Relaxed surfaces of Ca5NaNb6O19 (Cmc21)

Miller indices refer to the conventional cell with roughly a = 4.0 Å, b = 70.9 Å, c = 5.5 Å. A slab's termination, or an adsorbate's site, needn't be the most stable one. Unless it was free, the lattice is the bulk crystal's, which may come from another functional.

A (010) slab (10 Ca, 2 Na, 12 Nb and 38 O atoms), relaxed in r2SCAN:
62
Lattice="3.9859 0 0 0 5.5151 0 0 0 48.7067" pbc="T T F"
O 0 3.826 7.596
O 0 0.956 8.11
Ca 1.993 5.054 8.21
Nb 0 2.576 8.928
O 1.993 2.81 9.248
O 0 4.43 10.296
O 0 1.799 10.914
Ca 1.993 2.923 11.645
Nb 0 0.048 11.785
O 1.993 0.062 11.912
O 0 3.854 12.963
O 0 1.074 13.617
Na 1.993 5.467 14.451
Nb 0 2.734 14.566
O 1.993 2.788 14.669
O 0 4.38 15.823
O 0 1.749 16.414
Ca 1.993 2.956 17.136
Nb 0 0.041 17.392
O 1.993 0.005 17.508
O 0 3.821 18.498
O 0 1.015 19.195
Ca 1.993 5.476 20.077
Nb 0 2.761 20.192
O 1.993 2.772 20.248
O 0 4.49 21.237
O 0 1.751 21.949
Ca 1.993 2.777 22.932
Nb 0 0.008 22.968
O 1.993 0.005 22.982
O 0 3.789 23.998
O 0 1.031 24.709
Nb 0 2.765 25.738
O 1.993 2.763 25.724
Ca 1.993 0.019 25.775
O 0 4.508 26.758
O 0 1.733 27.469
Nb 0 0.003 28.515
O 1.993 0.014 28.459
Ca 1.993 2.719 28.63
O 0 3.773 29.511
O 0 1.064 30.208
O 1.993 2.762 31.199
Nb 0 2.798 31.315
Ca 1.993 0.199 31.571
O 0 4.506 32.292
O 0 1.622 32.884
O 1.993 0.03 34.038
Nb 0 5.492 34.141
Na 1.993 2.71 34.255
O 0 3.832 35.09
O 0 1.096 35.743
O 1.993 2.82 36.794
Nb 0 2.805 36.922
Ca 1.993 0.165 37.062
O 0 4.557 37.792
O 0 1.672 38.411
O 1.993 0.052 39.459
Nb 0 5.333 39.779
Ca 1.993 2.296 40.497
O 0 3.714 40.596
O 0 1.068 41.111

A (111) slab (40 Ca, 8 Na, 48 Nb and 152 O atoms), relaxed in r2SCAN with the first 115 atoms held:
248
Lattice="6.8046 0 0 1.1674 35.4724 0 0 0 29.3404" pbc="T T F"
Ca 1.338 12.814 11.725
O 5.382 5.199 11.842
O 1.223 15.203 11.751
O 7.13 32.387 11.884
O 4.625 20.339 11.985
O 5.981 2.431 12.149
O 5.433 10.768 12.132
Nb 1.201 22.911 12.086
Ca 4.74 22.72 12.176
O 4.587 25.804 12.206
Nb 1.195 28.513 12.337
O 5.982 7.956 12.402
O 5.456 16.43 12.407
Ca 4.727 28.251 12.419
O 4.573 31.367 12.449
O 2.053 19.058 12.527
Nb 1.164 34.089 12.569
Ca 4.575 34.051 12.574
O 3.397 1.371 12.693
O 6.012 13.498 12.676
Nb 6.798 4.16 12.819
Ca 3.359 4.279 12.798
O 2.03 24.722 12.769
O 3.401 6.846 12.945
O 1.979 30.293 12.986
Nb 6.776 9.788 13.06
Na 3.355 9.904 13.052
O 2.61 21.953 13.062
O 0.83 0.324 13.249
O 3.457 12.407 13.239
Ca 3.084 16.759 13.168
Nb 6.692 15.378 13.253
Ca 6.486 18.661 13.254
O 2.58 27.497 13.293
O 0.857 5.82 13.52
Nb 3.289 20.028 13.465
O 2.578 33.022 13.543
O 6.859 22.988 13.722
O 1.393 3.067 13.782
O 0.88 11.342 13.788
Na 6.757 25.498 13.762
Nb 3.374 25.613 13.781
O 6.803 28.553 13.935
O 1.304 8.476 13.964
O 0.861 16.798 14.023
Ca 6.761 31.123 14.022
O 4.263 18.545 14.102
Nb 3.396 31.24 14.054
O 1.315 13.956 14.222
O 6.799 34.028 14.182
Nb 2.232 1.31 14.309
Ca 5.643 1.347 14.317
O 5.64 4.032 14.437
O 4.283 23.999 14.365
Nb 2.263 6.884 14.585
O 4.718 21.357 14.559
O 4.26 29.523 14.6
Ca 5.795 7.138 14.69
O 5.655 9.594 14.701
Nb 2.268 12.486 14.844
O 4.707 26.837 14.801
O 4.232 35.02 14.831
Ca 5.808 12.667 14.952
O 5.693 15.056 14.978
O 3.047 5.052 15.069
O 4.795 32.24 15.112
O 2.291 20.192 15.212
Nb 5.671 22.763 15.313
O 3.646 2.284 15.376
O 3.098 10.62 15.36
Ca 2.406 22.573 15.404
O 2.252 25.657 15.433
O 3.647 7.808 15.629
O 3.121 16.283 15.635
Ca 2.392 28.104 15.646
Nb 5.665 28.366 15.564
O 2.238 31.219 15.677
O 6.523 18.911 15.754
Ca 2.241 33.904 15.801
Nb 5.634 33.942 15.796
O 1.062 1.224 15.92
O 3.678 13.351 15.903
Nb 4.464 4.012 16.047
Ca 1.024 4.132 16.025
O 6.5 24.574 15.996
O 1.066 6.699 16.173
O 6.449 30.146 16.213
Nb 4.442 9.641 16.287
Na 1.02 9.757 16.279
O 7.08 21.806 16.289
Ca 0.749 16.612 16.395
O 5.3 0.177 16.476
O 1.122 12.26 16.467
Nb 4.357 15.231 16.481
Ca 4.151 18.514 16.482
O 7.05 27.35 16.52
O 5.327 5.673 16.747
Nb 0.954 19.881 16.693
O 7.048 32.875 16.771
O 4.525 22.841 16.949
O 5.863 2.92 17.009
O 5.35 11.195 17.015
Na 4.423 25.351 16.989
Nb 1.039 25.466 17.008
O 5.774 8.329 17.191
O 5.331 16.65 17.25
O 4.469 28.405 17.162
Ca 4.426 30.975 17.249
O 1.928 18.398 17.33
Nb 1.061 31.093 17.281
O 5.785 13.809 17.449
O 4.465 33.881 17.409
Ca 3.308 1.2 17.544
Nb 6.702 1.163 17.536
O 1.948 23.852 17.592
O 6.071 7.248 7.021
O 5.804 12.974 7.328
O 2.402 22.953 7.774
O 2.378 28.596 7.927
Ca 4.152 7.81 8.103
Nb 0.433 7 8.371
O 1.898 8.161 8.446
O 3.948 10.031 8.52
O 2.588 33.515 8.463
O 0.942 5.168 8.597
O 0.955 10.779 8.649
Nb 7.014 12.517 8.562
Ca 3.892 13.246 8.65
O 3.709 15.457 8.802
O 7.096 20.277 9.012
Ca 7.303 22.456 9.018
Nb 3.641 23.287 9.024
O 1.574 13.702 9.086
O 7.22 26.204 9.228
Ca 7.209 28.624 9.202
Nb 3.59 28.847 9.212
O 0.917 16.669 9.264
O 4.378 25.007 9.299
O 5.65 33.167 9.347
Ca 7.477 34.495 9.304
O 4.136 5.791 9.357
O 4.296 19.068 9.374
O 4.99 22.034 9.428
O 7.319 30.958 9.514
Nb 3.941 34.027 9.542
O 4.302 30.58 9.593
O 6.083 1.466 9.696
Nb 2.504 9.933 9.703
Ca 5.921 4.029 9.782
Nb 2.577 4.751 9.82
O 6.146 7.444 9.814
O 4.972 27.666 9.825
O 3.17 0.435 10.004
O 5.893 12.538 10.049
Nb 2.237 15.64 9.983
Ca 5.276 16.858 10.005
Na 5.831 9.87 10.058
Ca 1.855 18.796 10.097
Nb 5.613 20.025 10.181
Nb 5.901 25.82 10.433
O 3.798 3.221 10.534
O 2.53 23.119 10.518
O 3.48 8.485 10.639
O 3.116 11.504 10.597
Nb 5.855 31.426 10.641
Na 2.324 25.813 10.684
O 2.394 28.665 10.691
O 3.119 17.002 10.902
Ca 2.34 31.402 10.872
Nb 4.604 1.444 10.996
O 3.589 14.009 10.982
O 6.503 18.593 10.979
O 6.595 24.127 11.025
O 2.404 34.351 10.97
O 1.193 3.991 11.093
Ca 1.212 1.461 11.177
Nb 4.491 6.87 11.263
O 7.004 21.574 11.292
O 1.135 9.73 11.356
O 6.434 29.629 11.478
O 6.517 35.12 11.606
Ca 1.274 7.379 11.665
Nb 4.576 12.605 11.705
O 6.972 26.968 11.693
O 3.092 3.719 17.516
O 2.518 21.116 17.644
O 2 29.355 17.656
Nb 6.732 6.735 17.891
Ca 3.339 12.338 17.938
Ca 3.617 6.737 17.989
O 3.212 9.739 17.994
O 2.393 26.658 18.051
O 1.874 34.829 18.065
O 3.305 14.878 18.168
O 2.561 31.995 18.248
O 0.746 4.957 18.277
Nb 6.529 12.33 18.254
O 6.966 20.161 18.532
Ca 6.751 22.484 18.487
O 6.569 25.415 18.647
O 1.164 2.075 18.657
Nb 3.205 22.49 18.654
Ca 6.789 28.247 18.666
O 1.514 7.613 18.821
Nb 3.195 28.232 18.884
O 6.685 30.844 18.926
O 5.227 0.843 18.952
O 0.501 10.493 19.045
O 0.783 16.207 19.076
Nb 3.215 33.809 19.171
O 1.328 13.147 19.296
Ca 6.758 33.909 19.254
Nb 2.144 3.986 19.377
O 5.613 6.677 19.366
Nb 1.964 9.381 19.366
O 5.157 12.198 19.466
Nb 2.021 14.936 19.536
O 3.777 18.459 19.494
Nb 5.246 19.626 19.545
O 4.738 21.559 19.475
Ca 5.08 16.518 19.624
Ca 1.547 18.471 19.564
O 4.005 24.298 19.642
O 4.09 29.954 19.598
O 3.38 5.272 19.749
O 4.763 27.312 19.842
O 1.835 22.52 19.881
O 3.865 35.44 19.943
O 4.774 32.783 20.025
Nb 5.353 25.49 20.085
O 1.785 28.506 20.091
Ca 5.608 4.484 20.162
Na 5.108 10.046 20.197
O 3.142 2.538 20.364
O 6.278 18.322 20.387
Ca 1.905 30.874 20.444
O 1.883 33.262 20.359
Nb 5.485 31.077 20.474
Nb 4.502 1.067 20.684
O 0.906 3.95 20.76
O 2.914 9.569 20.845
O 3.107 15.541 20.825
Ca 1.043 1.617 20.893
Na 1.723 24.519 20.878
O 5.699 2.297 21.335
O 6.275 34.983 21.345
O 6.355 25.081 21.485
O 6.765 30.807 21.695

A (081) slab (30 Ca, 6 Na, 36 Nb and 114 O atoms), relaxed in r2SCAN with the first 112 atoms held:
186
Lattice="3.9859 0 0 -1.9929 41.7413 0 0 0 32.0631" pbc="T T F"
Ca 0 37.623 11.955
Nb 0 5.931 12.227
O 0 14.211 12.192
O 1.993 5.817 12.256
O 1.993 39.069 12.252
O 1.993 29.523 12.389
O 1.993 33.52 12.433
O 0 31.55 12.477
Nb 1.993 31.474 12.567
Ca 0 20.014 12.701
O 0 17.417 12.821
O 1.993 23.947 12.813
Ca 0 41.495 12.793
Nb 0 9.756 13.013
O 1.993 9.685 13.124
O 0 11.695 13.127
O 0 7.659 13.164
O 0 2.096 13.35
Ca 0 25.191 13.438
O 0 35.34 13.373
Nb 1.993 35.288 13.391
O 1.993 26.822 13.454
Ca 1.993 3.607 13.571
O 1.993 21.108 13.771
O 0 4.908 14.004
Nb 0 13.611 13.951
Na 0 28.923 14.046
O 1.993 13.495 14.054
O 1.993 41.124 14.222
O 1.993 37.089 14.303
O 0 39.115 14.259
Nb 1.993 39.106 14.267
Nb 1.993 22.773 14.531
O 1.993 31.552 14.53
Ca 1.993 7.692 14.567
O 0 23.089 14.579
Nb 0 17.364 14.65
O 0 15.304 14.945
O 0 19.232 14.902
O 1.993 17.267 14.955
Nb 0 1.173 15.144
O 1.993 1.162 15.149
O 0 9.547 15.08
Ca 0 32.797 15.18
O 1.993 34.416 15.189
Na 1.993 11.299 15.273
O 1.993 24.873 15.299
O 1.993 28.82 15.433
Nb 1.993 26.717 15.537
O 0 26.86 15.479
O 0 12.589 15.792
Ca 0 36.62 15.756
Nb 0 4.988 16.013
O 0 6.986 16.024
Ca 1.993 19.854 16.049
O 0 2.963 16.086
O 1.993 4.948 16.052
Ca 1.993 15.315 16.338
O 1.993 22.174 16.319
Nb 1.993 30.491 16.346
O 0 30.622 16.331
O 1.993 39.161 16.288
Ca 0 40.538 16.637
O 0 0.242 16.934
O 1.993 8.732 16.938
Nb 0 8.846 16.909
O 0 17.126 16.874
O 1.993 32.438 17.071
O 1.993 36.435 17.115
Nb 1.993 34.389 17.249
O 0 34.465 17.159
Ca 0 22.929 17.383
Ca 1.993 2.668 17.475
O 0 20.332 17.503
O 1.993 26.862 17.495
Nb 0 12.671 17.695
O 0 10.573 17.846
O 1.993 12.599 17.806
O 0 14.61 17.808
O 0 5.011 18.032
Ca 0 28.106 18.12
O 1.993 29.737 18.136
Nb 1.993 38.203 18.073
O 0 38.254 18.055
Ca 1.993 6.522 18.253
O 1.993 24.022 18.453
Nb 0 16.525 18.633
O 0 7.823 18.686
O 1.993 16.41 18.736
Na 0 31.838 18.728
Nb 0 0.28 18.949
O 1.993 0.289 18.94
O 0 2.297 18.904
O 1.993 40.004 18.985
Ca 1.993 10.607 19.249
Nb 1.993 25.688 19.213
O 1.993 34.467 19.212
Nb 0 20.278 19.332
O 0 26.004 19.261
O 0 18.219 19.627
O 1.993 20.182 19.637
O 0 22.147 19.584
Nb 0 4.088 19.826
O 1.993 4.077 19.83
O 0 12.462 19.762
Ca 0 35.711 19.862
O 1.993 37.331 19.871
Na 1.993 14.214 19.955
O 1.993 27.788 19.981
O 1.993 31.735 20.115
Nb 1.993 29.631 20.219
O 0 29.775 20.161
O 0 15.66 7.91
O 0 10.247 8.176
Ca 0 18.016 8.385
O 1.993 19.114 8.438
O 1.993 40.87 8.794
Ca 1.993 0.657 9.074
O 0 1.832 9.38
Nb 0 15.033 9.565
Nb 0 11.008 9.703
Na 0 26.272 9.668
O 0 13.065 9.757
O 0 20.309 9.913
Nb 1.993 20.342 9.896
O 1.993 11.228 10.094
O 1.993 15.02 10.105
O 1.993 22.328 10.072
O 0 16.856 10.268
Na 1.993 7.885 10.353
O 1.993 26.04 10.444
Nb 1.993 40.146 10.476
O 0 6.681 10.6
O 0 39.974 10.645
Nb 1.993 24.051 10.909
O 0 24.212 10.907
O 0 9.597 11.093
Nb 0 2.161 11.222
O 1.993 1.847 11.351
Ca 1.993 13.064 11.438
Ca 0 33.8 11.387
O 0 0.029 11.505
O 0 3.969 11.491
Ca 1.993 16.97 11.536
O 1.993 19.421 11.523
O 1.993 36.22 11.65
O 0 27.615 11.652
Nb 1.993 27.667 11.773
O 0 15.493 20.44
Ca 1.993 22.899 20.379
Ca 0 39.586 20.514
O 0 5.894 20.689
Nb 0 7.984 20.659
O 1.993 7.882 20.778
O 0 0.278 20.932
O 0 9.95 20.856
Ca 1.993 17.743 20.854
O 1.993 24.933 20.889
O 0 33.515 20.942
Nb 1.993 33.359 21.142
Ca 1.993 1.536 21.561
O 0 3.066 21.553
Nb 0 11.821 21.551
O 1.993 11.864 21.666
O 1.993 35.377 21.707
O 0 37.469 21.841
O 1.993 39.335 21.817
Nb 1.993 37.237 22.028
O 1.993 29.863 22.077
Ca 1.993 5.597 22.197
O 1.993 15.343 22.44
Nb 0 15.61 22.352
O 0 17.432 22.381
Ca 0 31.004 22.353
O 0 41.024 22.619
O 1.993 32.513 22.737
O 0 13.417 22.853
Nb 1.993 41.075 22.927
O 0 5.118 23.431
O 0 1.2 23.487
Nb 0 3.247 23.454
O 1.993 3.198 23.479
Ca 1.993 13.31 23.748
O 1.993 37.453 23.86
Ca 0 38.745 24.129
O 1.993 40.121 24.486

A (081) slab (50 Ca, 10 Na, 60 Nb and 190 O atoms), relaxed in r2SCAN with the first 112 atoms held:
310
Lattice="3.9859 0 0 -1.9929 41.7413 0 0 0 41.427" pbc="T T F"
Ca 0 40.538 16.637
O 0 0.242 16.934
O 1.993 8.732 16.938
Nb 0 8.846 16.909
O 0 17.126 16.874
O 1.993 32.438 17.071
O 1.993 36.435 17.115
Nb 1.993 34.389 17.249
O 0 34.465 17.159
Ca 0 22.929 17.383
Ca 1.993 2.668 17.475
O 0 20.332 17.503
O 1.993 26.862 17.495
Nb 0 12.671 17.695
O 0 10.573 17.846
O 1.993 12.599 17.806
O 0 14.61 17.808
O 0 5.011 18.032
Ca 0 28.106 18.12
O 1.993 29.737 18.136
Nb 1.993 38.203 18.073
O 0 38.254 18.055
Ca 1.993 6.522 18.253
O 1.993 24.022 18.453
Nb 0 16.525 18.633
O 0 7.823 18.686
O 1.993 16.41 18.736
Na 0 31.838 18.728
Nb 0 0.28 18.949
O 1.993 0.289 18.94
O 0 2.297 18.904
O 1.993 40.004 18.985
Ca 1.993 10.607 19.249
Nb 1.993 25.688 19.213
O 1.993 34.467 19.212
Nb 0 20.278 19.332
O 0 26.004 19.261
O 0 18.219 19.627
O 1.993 20.182 19.637
O 0 22.147 19.584
Nb 0 4.088 19.826
O 1.993 4.077 19.83
O 0 12.462 19.762
Ca 0 35.711 19.862
O 1.993 37.331 19.871
Na 1.993 14.214 19.955
O 1.993 27.788 19.981
O 1.993 31.735 20.115
Nb 1.993 29.631 20.219
O 0 29.775 20.161
Ca 0 39.535 20.438
O 0 15.504 20.474
Nb 0 7.903 20.695
O 1.993 7.863 20.734
O 0 9.901 20.706
Ca 1.993 22.769 20.731
O 0 5.878 20.767
O 0 0.335 20.97
Ca 1.993 18.23 21.02
O 1.993 25.089 21.001
Nb 1.993 33.406 21.027
O 0 33.537 21.013
Ca 1.993 1.711 21.319
O 0 3.157 21.616
O 1.993 11.647 21.62
Nb 0 11.761 21.591
O 0 20.041 21.556
O 1.993 35.352 21.752
O 0 37.38 21.841
O 1.993 39.35 21.797
Nb 1.993 37.303 21.931
Ca 0 25.843 22.065
Ca 1.993 5.583 22.157
O 0 23.247 22.185
O 1.993 29.776 22.177
Nb 0 15.585 22.377
O 0 13.488 22.528
O 1.993 15.514 22.488
O 0 17.524 22.49
O 0 7.926 22.714
O 0 41.169 22.737
Ca 0 31.021 22.802
O 1.993 32.652 22.817
Nb 1.993 41.117 22.755
Ca 1.993 9.436 22.935
O 1.993 26.937 23.135
Nb 0 19.44 23.315
O 0 10.738 23.368
O 1.993 19.325 23.418
Na 0 34.753 23.41
Nb 0 3.195 23.631
O 1.993 3.203 23.622
O 0 5.212 23.586
O 0 1.177 23.667
Ca 1.993 13.522 23.931
Nb 1.993 28.602 23.895
O 0 28.919 23.943
O 1.993 37.382 23.894
Nb 0 23.193 24.014
O 0 21.133 24.309
O 1.993 23.096 24.319
O 0 25.062 24.266
O 0 15.377 24.444
Nb 0 7.003 24.508
O 1.993 6.991 24.512
Ca 0 38.626 24.544
Na 1.993 17.128 24.637
O 1.993 40.245 24.553
O 1.993 30.702 24.663
O 0 32.689 24.842
O 1.993 34.649 24.797
Nb 1.993 32.546 24.901
O 0 15.716 7.977
O 0 10.321 8.233
Ca 0 18.053 8.41
O 1.993 19.09 8.422
O 1.993 40.774 8.921
Ca 1.993 0.521 9.139
O 0 1.815 9.396
Na 0 26.114 9.539
Nb 0 15.13 9.646
Nb 0 11.103 9.759
O 0 20.263 9.846
O 0 13.126 9.879
Nb 1.993 20.305 9.888
O 1.993 22.276 9.99
O 1.993 11.259 10.146
O 1.993 15.083 10.145
Na 1.993 8.382 10.177
O 0 16.923 10.344
O 1.993 25.921 10.303
O 0 6.9 10.418
Nb 1.993 40.217 10.679
O 0 24.123 10.827
O 0 40.162 10.8
Nb 1.993 23.968 10.867
O 0 9.652 11.114
Nb 0 2.24 11.206
O 1.993 2.091 11.396
Ca 1.993 13.15 11.445
O 0 4.14 11.541
O 1.993 19.425 11.523
O 0 27.425 11.539
Ca 0 33.54 11.454
O 0 0.159 11.561
O 1.993 36.109 11.621
Ca 1.993 17.015 11.664
Nb 1.993 27.469 11.685
Nb 0 6.131 11.992
O 1.993 29.342 12.138
Ca 0 37.531 12.099
O 0 14.457 12.224
O 1.993 38.851 12.17
O 1.993 6 12.432
O 0 31.388 12.438
Nb 1.993 31.255 12.519
O 1.993 33.385 12.608
O 1.993 23.859 12.741
Ca 0 19.984 12.823
Ca 1.993 0.078 12.901
O 0 17.573 12.922
Nb 0 9.837 13.035
O 0 11.787 13.011
O 0 7.747 13.167
O 1.993 9.722 13.219
Ca 1.993 3.81 13.254
Nb 1.993 35.235 13.323
O 0 2.06 13.359
O 1.993 26.749 13.393
O 0 35.24 13.363
Ca 0 25.151 13.59
O 1.993 21.11 13.758
Nb 0 13.659 13.911
O 1.993 13.564 14.017
Na 0 28.993 14.026
O 0 4.934 14.09
O 0 39.059 14.236
O 1.993 41.095 14.23
O 1.993 37.068 14.295
Nb 1.993 39.086 14.251
Ca 1.993 7.596 14.418
O 1.993 31.48 14.501
Nb 1.993 22.767 14.576
O 0 23.035 14.638
Nb 0 17.389 14.765
O 0 15.332 14.966
O 1.993 17.284 14.98
O 0 19.269 15.006
O 0 9.627 15.114
Ca 0 32.803 15.138
O 1.993 1.124 15.188
Nb 0 1.203 15.153
Na 1.993 11.293 15.235
O 1.993 24.867 15.172
O 1.993 34.442 15.217
O 1.993 28.767 15.382
O 0 26.806 15.485
Nb 1.993 26.764 15.556
Ca 0 36.577 15.739
O 0 12.64 15.787
Nb 0 4.996 15.975
O 0 6.994 16.038
O 0 2.949 16.122
Ca 1.993 19.857 16.129
O 1.993 4.966 16.154
Ca 1.993 15.234 16.316
Nb 1.993 30.518 16.326
O 0 30.595 16.296
O 1.993 39.146 16.262
O 1.993 22.163 16.356
Ca 1.993 0.701 25.136
O 0 18.411 25.136
O 0 8.784 25.435
Nb 0 10.818 25.363
O 1.993 10.765 25.393
O 0 12.8 25.365
Ca 1.993 25.722 25.356
Ca 1.993 21.08 25.634
O 0 3.254 25.654
O 1.993 28.056 25.685
Nb 1.993 36.305 25.729
O 0 36.47 25.663
Ca 1.993 4.612 26.079
O 0 22.97 26.243
O 0 6.078 26.305
O 1.993 14.526 26.322
Nb 0 14.617 26.277
O 1.993 38.266 26.434
O 0 0.527 26.465
O 0 40.291 26.469
Ca 0 29.388 26.566
Nb 1.993 40.206 26.641
O 1.993 32.655 26.779
Ca 1.993 8.474 26.86
O 0 26.085 26.928
Nb 0 18.421 27.04
O 1.993 18.359 27.149
O 0 20.401 27.139
O 0 16.379 27.251
O 1.993 2.35 27.374
O 0 10.862 27.367
Nb 0 2.272 27.454
Ca 0 33.83 27.517
O 1.993 35.547 27.471
Ca 1.993 12.298 27.759
O 1.993 29.815 27.837
Nb 0 22.249 27.951
O 0 13.68 28.082
O 1.993 22.2 28.106
Na 0 37.67 28.126
O 0 8.157 28.217
O 0 4.112 28.308
Nb 0 6.135 28.343
O 1.993 6.137 28.286
O 0 31.683 28.447
O 1.993 40.276 28.539
Ca 1.993 16.323 28.634
Nb 0 25.892 28.7
Nb 1.993 31.525 28.809
O 1.993 10 29.133
O 0 18.327 29.118
O 0 23.953 29.134
O 0 1.432 29.201
Nb 0 9.966 29.17
Na 1.993 19.932 29.217
O 1.993 25.785 29.184
O 1.993 33.526 29.272
Ca 0 41.505 29.358
O 0 27.632 29.468
O 0 35.536 29.496
O 1.993 37.489 29.53
Ca 1.993 28.556 29.741
Nb 1.993 35.422 29.663
O 0 21.229 29.795
Ca 1.993 3.689 29.864
O 0 11.748 30.039
Nb 0 13.835 30.057
O 1.993 13.747 30.155
O 0 15.804 30.228
O 0 6.109 30.309
Ca 1.993 23.525 30.283
O 0 39.272 30.305
O 1.993 30.683 30.384
Nb 1.993 39.196 30.534
O 0 8.924 30.887
Nb 0 17.658 30.893
Ca 1.993 7.375 30.986
O 1.993 17.697 31.014
O 1.993 41.186 31.019
O 1.993 1.519 31.176
O 0 3.419 31.164
Nb 0 1.352 31.399
O 1.993 35.614 31.491
Ca 1.993 11.456 31.597
Nb 0 21.299 31.689
Ca 0 36.921 31.696
O 1.993 21.029 31.795
O 0 23.104 31.828
O 1.993 5.106 32
O 1.993 38.326 32.125
Nb 0 5.166 32.293
O 0 19.178 32.296
O 0 7.048 32.831
Nb 0 9.096 32.799
O 1.993 9.053 32.823
O 0 10.971 32.792
O 0 1.533 33.225
Ca 1.993 19.02 33.161
Ca 1.993 2.87 33.504
O 0 4.204 33.857
